Relaxed structures from a DFT study of an O vacancy near the interface of amorphous Al2O3 on amorphous InGaZnO4

They can include metastable forms and reference structures, such as a clean host or a free molecule. Learned potentials proposed many of the starting structures, and made any amorphous part.

A reaction's end (Al52Ga20H2In20O157Zn20, charge +2), relaxed in HSE06:
271
Lattice="11 0 0 0 11 0 0 0 25.6374" pbc="T T T"
Ga 8.5 4.018 0.19
O 7.588 9.484 0.217
O 0.13 9.864 0.315
In 2.682 3.97 0.48
O 5.807 7.193 0.578
Zn 6.784 0.17 0.674
Zn 3.569 0.476 0.762
O 1.445 7.783 0.83
O 9.188 5.558 0.993
In 3.718 7.583 1.016
Ga 5.742 5.303 1.083
O 5.775 3.219 1.156
O 3.88 5.469 1.236
In 9.331 9.109 1.204
In 0.188 6.17 1.253
Zn 0.042 2.882 1.535
O 9.117 2.881 1.477
O 2.987 2.174 1.575
O 3.271 9.722 1.601
O 0.318 0.967 1.683
Zn 1.412 9.532 1.915
O 5.501 0.333 2.127
O 1.044 4.419 2.135
Ga 5.823 2.085 2.549
O 9.722 7.564 2.563
O 8.819 10.558 2.637
O 6.457 5.58 2.837
Zn 8.511 5.827 2.862
Ga 10.414 0.324 3.136
O 4.431 7.734 3.052
Ga 2.901 2.007 3.404
Zn 8.835 2.868 3.42
In 4.368 9.9 3.45
O 1.138 6.712 3.492
O 0.425 9.726 3.541
O 7.199 1.922 3.733
O 4.637 2.671 3.863
Ga 1.415 4.84 3.937
Zn 5.072 4.703 4.003
Ga 10.814 7.939 3.998
O 2.945 0.32 4.068
O 9.255 4.57 4.186
Zn 2.982 7.106 4.209
In 6.135 7.411 4.314
O 6.187 9.485 4.334
O 10.088 1.575 4.39
O 1.716 2.978 4.36
In 7.638 10.953 4.446
O 3.249 5.187 4.523
Zn 1.698 10.15 5.027
O 7.984 6.983 5.071
O 3.058 8.793 5.113
Ga 5.695 2.377 5.528
O 6.212 4.16 5.507
Zn 0.093 2.801 5.618
O 0.836 4.864 5.783
O 10.764 8.05 5.769
O 8.967 10.164 5.836
In 8.263 5.034 5.919
O 6.662 0.94 6.07
O 5.133 6.811 6.088
In 2.761 3.967 6.302
O 4.105 2.259 6.539
Zn 0.337 6.446 6.744
In 8.786 8.232 6.711
O 1.009 10.668 6.769
In 3.957 8.249 6.944
Zn 2.744 0.868 7.104
O 9.728 2.508 7.121
In 9.963 0.405 7.152
O 1.457 2.506 7.15
O 4.231 10.335 7.339
Zn 5.637 5.357 7.384
O 9.457 6.242 7.365
O 1.86 7.554 7.592
O 7.449 4.447 7.757
O 7.054 8.798 7.824
In 6.395 10.821 7.794
O 3.961 4.459 7.93
Ga 0.934 9.147 7.851
O 8.365 0.383 8.522
In 8.027 2.574 8.527
Ga 4.341 2.7 8.516
O 10.204 8.904 8.45
O 6.017 1.91 8.645
In 0.224 3.037 8.769
Zn 8.557 5.528 8.995
O 3.288 1.143 9.071
O 4.234 8.269 9.058
Ga 3.882 10.16 9.225
O 10.885 0.976 9.28
O 5.91 6.05 9.294
O 1.989 9.688 9.339
O 9.451 3.834 9.633
Zn 2.272 7.521 9.585
In 6.314 8.094 9.64
O 5.633 10.407 9.916
Zn 1.601 0.483 9.991
O 1.614 3.889 10.015
Ga 9.99 7.947 10.064
O 8.322 7.08 10.2
O 4.456 3.4 10.36
Ga 4.693 5.255 10.391
O 0.464 6.923 10.379
In 9.32 0.241 10.493
Zn 5.983 1.396 10.569
O 7.907 1.792 10.68
O 3.189 6.357 10.798
Ga 2.807 2.996 11.179
O 9.723 9.366 11.261
O 2.071 1.379 11.6
In 1.167 5.319 11.606
In 9.138 3.091 11.689
O 3.402 9.312 11.83
Zn 7.503 6.37 11.977
Ga 4.211 7.477 11.996
O 5.909 8.414 11.982
O 5.401 5.887 12.055
O 5.172 1.212 12.28
O 10.966 3.621 12.303
Zn 5.05 10.3 12.274
O 10.059 1.004 12.415
O 8.093 4.651 12.482
O 2.77 4.174 12.566
Ga 0.845 1.219 12.931
Ga 9.788 8.94 13.06
O 8.291 7.789 13.256
Ga 2.285 9.111 13.299
Zn 4.309 4.841 13.444
O 0.53 8.282 13.383
O 3.231 7.342 13.522
O 0.507 5.599 13.61
Ga 5.923 1.997 13.712
O 7.784 2.184 13.771
Ga 6.661 8.443 13.801
O 1.485 10.741 13.849
O 5.842 3.802 14.05
Al 0.018 3.972 14.093
Al 7.696 4.066 14.093
O 6.247 10.193 14.083
O 0.654 2.293 14.385
O 9.506 10.036 14.517
Al 0.627 6.98 14.594
In 9.311 1.157 14.797
O 9.379 3.785 14.871
O 7.416 5.579 15.07
O 3.03 9.219 15.121
Al 3.581 7.489 15.326
O 5.712 7.593 15.254
O 5.317 1.445 15.41
O 4.078 5.675 15.371
O 10.174 7.279 15.528
Al 1.848 10.434 15.597
O 1.919 6.747 15.725
Al 6.192 10.929 15.684
O 3.013 3.367 15.82
Al 5.78 5.688 15.848
Al 9.786 9.008 15.947
O 0.634 4.236 15.956
Al 8.639 6.509 15.993
Al 1.337 2.489 16.09
Al 2.381 5.022 16.075
O 7.835 0.35 16.231
O 2.166 0.962 16.319
O 8.169 8.265 16.328
Al 4.568 2.762 16.415
O 0.387 9.68 16.387
O 10.486 1.923 16.613
Al 9.788 3.637 16.695
O 5.717 4.106 16.819
O 5.526 9.743 16.805
Al 6.503 8.207 16.929
O 8.954 5.212 17.168
O 8.075 2.871 17.276
O 3.898 7.658 17.273
O 6.644 6.372 17.402
Al 7.291 4.401 17.617
O 2.665 10.136 17.749
Al 7.877 1.206 17.777
Al 4.142 9.312 17.797
O 4.233 1.915 17.92
O 2.325 5.226 17.855
Al 2.578 1.03 18.143
O 1.515 2.593 18.061
Al 0.92 9.57 18.098
Al 2.685 6.868 18.314
O 1.275 7.877 18.547
O 6.46 0.555 18.639
Al 10.851 1.828 18.593
O 10.346 3.642 18.566
O 6.762 8.484 18.709
O 10.183 9.123 18.677
O 0.82 0.23 18.824
O 9.277 0.896 18.801
Al 1.19 4.242 18.833
Al 7.242 6.787 19.144
O 8.996 6.799 19.34
Al 5.063 1.497 19.444
O 7.517 4.732 19.364
Al 10.681 7.492 19.409
Al 9.436 5.02 19.451
O 0.226 5.665 19.615
O 4.551 9.351 19.579
Al 6.374 9.974 19.742
Al 9.471 10.38 19.67
O 3.309 0.864 19.902
O 3.533 6.695 19.862
O 0.472 1.99 20.428
O 5.966 2.801 20.414
O 2.148 4.083 20.367
O 6.002 6.378 20.36
O 7.972 10.194 20.487
Al 4.869 7.76 20.639
Al 0.965 0.26 20.69
Al 6.151 4.621 20.794
O 2.008 9.771 20.846
O 5.559 0.337 20.886
Al 3.717 10.409 20.928
Al 3.042 5.461 21.025
O 0.03 7.66 21.125
O 10.411 10.503 21.1
O 9.559 4.824 21.248
O 6.205 8.767 21.395
Al 1.421 2.941 21.514
Al 0.138 5.809 21.634
Al 6.547 1.653 21.715
O 4.44 4.57 21.682
Al 1.651 8.21 21.781
O 3.654 8.293 21.911
O 1.882 6.345 22.002
Al 7.587 9.567 22.076
O 8.224 2.179 22.273
Al 8.708 3.893 22.441
O 7.122 4.718 22.361
O 0.997 0.549 22.518
O 2.741 2.396 22.626
O 0.566 4.043 22.557
O 3.838 10.867 22.74
Al 10.626 10.297 22.838
Al 4.198 3.331 22.921
O 9.077 9.137 22.938
O 7.076 0.07 23.014
O 5.6 2.26 23.1
O 10.448 6.35 23.349
O 0.809 8.958 23.347
Al 2.459 0.768 23.359
Al 4.321 8.011 23.502
O 5.115 6.506 23.564
Al 6.616 5.743 23.716
Al 5.351 10.888 23.659
Al 8.366 1.195 23.796
Al 9.36 7.654 23.811
H 0.171 6.183 23.991
O 9.368 3.805 24.13
O 7.693 7.141 24.073
O 5.572 9.172 24.094
O 9.928 0.435 24.162
Al 0.175 3.823 24.234
O 4.169 3.529 24.668
O 3.124 8.302 24.713
O 2.023 0.068 24.945
Al 1.526 9.015 24.981
O 5.06 0.792 25.145
Al 5.723 2.569 25.058
Al 6.655 8.207 25.11
O 7.434 1.797 25.152
O 0.646 2.428 25.184
O 6.814 4.669 25.155
O 1.007 5.061 25.183
H 9.841 7.853 25.373
Al 0.328 0.666 25.504

A reaction's end (Al52Ga20H2In20O157Zn20, charge +2), relaxed in HSE06:
271
Lattice="11 0 0 0 11 0 0 0 25.6374" pbc="T T T"
Ga 8.57 4.062 0.241
O 7.683 9.484 0.212
O 0.065 9.777 0.275
In 2.763 3.979 0.521
Zn 6.814 0.175 0.599
O 5.932 7.243 0.552
Zn 3.591 0.481 0.78
O 1.494 7.793 0.834
O 9.298 5.616 0.97
In 3.82 7.626 1.004
O 5.792 3.244 1.126
Ga 5.819 5.354 1.054
O 3.958 5.517 1.24
In 0.319 6.131 1.251
In 9.323 9.199 1.33
Zn 0.14 2.838 1.506
O 9.201 2.921 1.509
O 3 2.163 1.601
O 3.297 9.735 1.614
O 0.339 0.895 1.666
Zn 1.429 9.531 1.899
O 5.562 0.348 2.102
O 1.104 4.38 2.179
Ga 5.888 2.105 2.521
O 9.722 7.61 2.578
O 8.842 10.639 2.716
O 6.52 5.607 2.82
Zn 8.564 5.87 2.85
O 4.489 7.762 3.049
Ga 10.469 0.353 3.184
Ga 2.959 2.021 3.434
Zn 8.889 2.903 3.439
In 4.414 9.928 3.448
O 1.152 6.71 3.473
O 0.457 9.732 3.541
O 7.239 1.966 3.743
O 4.694 2.688 3.845
Zn 5.11 4.729 3.968
Ga 1.45 4.838 3.962
Ga 10.845 7.944 4.004
O 2.992 0.33 4.089
O 9.286 4.621 4.186
Zn 3.016 7.117 4.177
In 6.171 7.441 4.329
O 10.16 1.633 4.397
O 1.791 2.984 4.415
O 6.216 9.521 4.362
In 7.656 0 4.488
O 3.287 5.21 4.515
Zn 1.736 10.157 5.032
O 8.015 7.023 5.083
O 3.081 8.789 5.102
Ga 5.729 2.418 5.522
O 6.235 4.203 5.493
Zn 0.143 2.806 5.66
O 0.868 4.878 5.795
O 10.791 8.063 5.773
In 8.279 5.068 5.915
O 8.999 10.195 5.857
O 6.701 0.996 6.101
O 5.167 6.834 6.096
In 2.797 3.985 6.312
O 4.141 2.282 6.54
In 8.806 8.259 6.722
Zn 0.352 6.456 6.754
O 1.035 10.683 6.768
In 3.974 8.261 6.938
Zn 2.771 0.89 7.101
O 9.756 2.509 7.144
In 9.988 0.405 7.207
O 1.49 2.525 7.181
O 4.248 10.353 7.325
Zn 5.658 5.381 7.393
O 9.473 6.263 7.372
O 1.877 7.562 7.588
O 7.463 4.463 7.748
O 7.069 8.818 7.832
Ga 0.953 9.155 7.839
In 6.41 10.841 7.806
O 3.986 4.478 7.941
O 10.221 8.934 8.447
In 8.034 2.586 8.526
Ga 4.356 2.716 8.53
O 8.372 0.398 8.551
O 6.029 1.926 8.667
In 0.231 3.046 8.789
Zn 8.561 5.546 8.996
O 4.242 8.286 9.05
O 3.302 1.151 9.075
Ga 3.894 10.179 9.209
O 10.889 0.983 9.314
O 5.92 6.063 9.31
O 2.002 9.698 9.33
O 9.444 3.847 9.63
Zn 2.276 7.545 9.584
In 6.314 8.114 9.648
O 5.639 10.42 9.91
Zn 1.614 0.479 10.001
O 1.625 3.901 10.014
Ga 9.992 7.968 10.058
O 8.326 7.099 10.197
O 4.45 3.412 10.369
Ga 4.688 5.267 10.395
O 0.465 6.944 10.371
In 9.319 0.262 10.533
Zn 5.985 1.396 10.588
O 7.907 1.8 10.704
O 3.183 6.373 10.791
Ga 2.8 2.995 11.188
O 9.721 9.378 11.268
O 2.058 1.377 11.61
In 1.168 5.338 11.598
In 9.124 3.123 11.684
O 3.36 9.319 11.856
Zn 7.472 6.373 11.966
Ga 4.183 7.49 12.004
O 5.872 8.434 11.972
O 5.381 5.906 12.063
O 5.135 1.224 12.281
O 10.949 3.651 12.27
Zn 4.997 10.314 12.306
O 10.042 1.019 12.488
O 8.044 4.651 12.47
O 2.76 4.19 12.554
Ga 0.85 1.208 12.962
Ga 9.754 8.916 13.06
O 8.246 7.784 13.239
Ga 2.242 9.1 13.322
Zn 4.277 4.864 13.445
O 0.49 8.266 13.399
O 3.196 7.331 13.527
O 0.517 5.599 13.607
Ga 5.867 2.014 13.723
O 7.726 2.182 13.787
Ga 6.619 8.438 13.792
O 1.431 10.719 13.89
O 5.805 3.82 14.047
Al 0.025 3.973 14.067
Al 7.67 4.058 14.084
O 6.193 10.185 14.082
O 0.785 2.371 14.338
O 9.46 9.999 14.518
Al 0.581 6.965 14.61
In 9.239 1.111 14.772
O 9.373 3.782 14.821
O 7.389 5.553 15.08
O 2.99 9.204 15.132
O 5.668 7.582 15.237
Al 3.535 7.478 15.339
O 5.262 1.435 15.413
O 4.028 5.671 15.378
O 10.117 7.243 15.533
Al 1.806 10.4 15.644
O 1.868 6.749 15.749
Al 6.131 10.916 15.685
Al 5.736 5.662 15.827
O 2.983 3.368 15.855
Al 9.734 8.976 15.945
O 0.598 4.231 15.966
Al 8.584 6.487 16.03
Al 1.325 2.476 16.072
Al 2.339 5.021 16.093
O 7.783 0.306 16.22
O 2.148 0.944 16.323
O 8.122 8.249 16.339
Al 4.517 2.734 16.436
O 0.336 9.623 16.42
O 10.461 1.876 16.51
Al 9.78 3.596 16.635
O 5.665 4.077 16.798
O 5.462 9.729 16.803
Al 6.447 8.197 16.917
O 8.047 2.829 17.221
O 8.912 5.158 17.175
O 3.823 7.646 17.29
O 6.582 6.364 17.362
Al 7.234 4.336 17.576
O 2.603 10.1 17.748
Al 7.851 1.175 17.757
Al 4.092 9.292 17.814
O 4.197 1.888 17.948
O 2.276 5.232 17.87
Al 2.532 1.009 18.147
O 1.479 2.563 18.056
Al 0.849 9.521 18.137
Al 2.608 6.875 18.352
O 10.336 3.598 18.474
O 6.432 0.555 18.626
Al 10.835 1.803 18.61
O 1.207 7.877 18.728
O 6.678 8.459 18.706
O 10.109 9.081 18.733
O 0.775 0.183 18.831
O 9.262 0.881 18.772
Al 1.126 4.238 18.811
Al 7.141 6.737 19.104
O 7.399 4.705 19.3
Al 9.36 4.959 19.29
O 8.882 6.738 19.254
Al 5.062 1.517 19.463
Al 10.52 7.448 19.5
O 0.142 5.681 19.558
O 4.494 9.348 19.598
Al 6.335 9.971 19.737
Al 9.443 10.391 19.687
O 3.187 0.878 19.926
O 3.502 6.696 19.868
O 0.452 1.941 20.425
O 2.06 4.091 20.366
O 5.966 6.369 20.382
O 5.935 2.791 20.464
O 7.93 10.241 20.477
Al 4.849 7.752 20.642
Al 0.986 0.219 20.69
O 5.477 0.35 20.85
Al 6.129 4.604 20.802
O 2.039 9.708 20.896
Al 3.73 10.479 20.913
O 9.575 4.477 20.972
Al 2.95 5.479 21.013
O 10.435 10.438 21.089
O 10.391 7.424 21.335
O 6.174 8.794 21.386
Al 1.411 2.888 21.502
Al 10.955 5.594 21.608
O 4.356 4.603 21.688
Al 6.582 1.658 21.802
O 1.661 6.404 21.852
Al 1.814 8.219 21.909
O 3.668 8.133 21.996
Al 7.524 9.673 22.092
O 8.23 2.297 22.312
O 7.142 4.774 22.326
O 0.995 0.511 22.52
Al 8.805 4.084 22.465
O 2.741 2.373 22.63
O 0.56 3.979 22.564
O 3.817 10.825 22.745
Al 9.301 7.405 22.828
Al 10.575 10.29 22.847
O 6.959 0.143 22.936
Al 4.172 3.363 22.934
O 9.035 9.174 22.898
O 5.6 2.351 23.124
O 9.773 5.731 23.094
O 0.807 8.896 23.323
Al 2.45 0.747 23.374
Al 4.398 7.951 23.564
Al 6.681 5.769 23.7
O 5.12 6.422 23.675
Al 5.34 10.856 23.651
O 7.725 7.218 23.847
Al 8.642 1.653 23.924
O 5.621 9.156 24.104
O 9.962 0.477 24.181
O 9.394 3.432 24.225
Al 0.224 3.817 24.261
O 4.167 3.534 24.686
O 3.156 8.3 24.713
O 2.004 10.979 24.945
Al 5.712 2.543 25.033
H 10.185 7.785 24.962
Al 6.805 8.214 25.031
Al 1.542 8.99 24.968
O 5.03 0.782 25.122
H 9.752 7.176 25.099
O 7.42 1.794 25.185
O 0.721 2.379 25.181
O 6.947 4.752 25.176
O 1.093 4.986 25.24
Al 0.331 0.623 25.487
